Relaxed structures: CaAg5In

In CaAg5In, every In atom was replaced by Mg or Ga. Each began in the structure of CaAg5In, and the atoms and the lattice relaxed within its symmetry.

CaAg5In (I-4m2), relaxed in BEEF-vdW (VASP):
{"group": "I-4m2", "cell": {"a": 7.357, "c": 5.623}, "sites": [["Ag", "2d", 0, 0.5, 0.75], ["Ag", "8g", 0.1941, 0.1941, 0.5], ["Ca", "2a", 0, 0, 0], ["In", "2c", 0, 0.5, 0.25]]}

CaAg5In (I-4m2), relaxed in LDA (VASP):
{"group": "I-4m2", "cell": {"a": 7.002, "c": 5.367}, "sites": [["Ag", "2d", 0, 0.5, 0.75], ["Ag", "8g", 0.1947, 0.1947, 0.5], ["Ca", "2a", 0, 0, 0], ["In", "2c", 0, 0.5, 0.25]]}

CaAg5In (I-4m2), relaxed in LAK (VASP):
{"group": "I-4m2", "cell": {"a": 7.404, "c": 5.678}, "sites": [["Ag", "2d", 0, 0.5, 0.75], ["Ag", "8g", 0.1946, 0.1946, 0.5], ["Ca", "2a", 0, 0, 0], ["In", "2c", 0, 0.5, 0.25]]}

CaAg5In (I-4m2), relaxed in HSE06 (our DFT code):
{"group": "I-4m2", "cell": {"a": 7.22, "c": 5.557}, "sites": [["Ag", "2d", 0, 0.5, 0.75], ["Ag", "8g", 0.1946, 0.1946, 0.5], ["Ca", "2a", 0, 0, 0], ["In", "2c", 0, 0.5, 0.25]]}

CaAg5In (I-4m2), relaxed in HSE12s (our DFT code):
{"group": "I-4m2", "cell": {"a": 7.237, "c": 5.574}, "sites": [["Ag", "2d", 0, 0.5, 0.75], ["Ag", "8g", 0.1946, 0.1946, 0.5], ["Ca", "2a", 0, 0, 0], ["In", "2c", 0, 0.5, 0.25]]}

CaAg5Mg (I-4m2), relaxed in LDA (VASP):
{"group": "I-4m2", "cell": {"a": 6.991, "c": 5.268}, "sites": [["Ag", "2d", 0, 0.5, 0.75], ["Ag", "8g", 0.1955, 0.1955, 0.5], ["Ca", "2a", 0, 0, 0], ["Mg", "2c", 0, 0.5, 0.25]]}

CaAg5Mg (I-4m2), relaxed in LAK (VASP):
{"group": "I-4m2", "cell": {"a": 7.374, "c": 5.573}, "sites": [["Ag", "2d", 0, 0.5, 0.75], ["Ag", "8g", 0.1961, 0.1961, 0.5], ["Ca", "2a", 0, 0, 0], ["Mg", "2c", 0, 0.5, 0.25]]}

CaAg5Ga (I-4m2), relaxed in PBEsol (our DFT code):
{"group": "I-4m2", "cell": {"a": 7.016, "c": 5.274}, "sites": [["Ag", "2d", 0, 0.5, 0.75], ["Ag", "8g", 0.1958, 0.1958, 0.5], ["Ca", "2a", 0, 0, 0], ["Ga", "2c", 0, 0.5, 0.25]]}

CaAg5Ga (I-4m2), relaxed in BEEF-vdW (VASP):
{"group": "I-4m2", "cell": {"a": 7.276, "c": 5.454}, "sites": [["Ag", "2d", 0, 0.5, 0.75], ["Ag", "8g", 0.1952, 0.1952, 0.5], ["Ca", "2a", 0, 0, 0], ["Ga", "2c", 0, 0.5, 0.25]]}

CaAg5Ga (I-4m2), relaxed in LDA (VASP):
{"group": "I-4m2", "cell": {"a": 6.923, "c": 5.205}, "sites": [["Ag", "2d", 0, 0.5, 0.75], ["Ag", "8g", 0.196, 0.196, 0.5], ["Ca", "2a", 0, 0, 0], ["Ga", "2c", 0, 0.5, 0.25]]}

CaAg5Ga (I-4m2), relaxed in LAK (VASP):
{"group": "I-4m2", "cell": {"a": 7.308, "c": 5.513}, "sites": [["Ag", "2d", 0, 0.5, 0.75], ["Ag", "8g", 0.1955, 0.1955, 0.5], ["Ca", "2a", 0, 0, 0], ["Ga", "2c", 0, 0.5, 0.25]]}

CaAg5Ga (I-4m2), relaxed in HSE06 (our DFT code):
{"group": "I-4m2", "cell": {"a": 7.14, "c": 5.391}, "sites": [["Ag", "2d", 0, 0.5, 0.75], ["Ag", "8g", 0.1957, 0.1957, 0.5], ["Ca", "2a", 0, 0, 0], ["Ga", "2c", 0, 0.5, 0.25]]}

CaAg5Ga (I-4m2), relaxed in HSE12s (our DFT code):
{"group": "I-4m2", "cell": {"a": 7.157, "c": 5.409}, "sites": [["Ag", "2d", 0, 0.5, 0.75], ["Ag", "8g", 0.1956, 0.1956, 0.5], ["Ca", "2a", 0, 0, 0], ["Ga", "2c", 0, 0.5, 0.25]]}
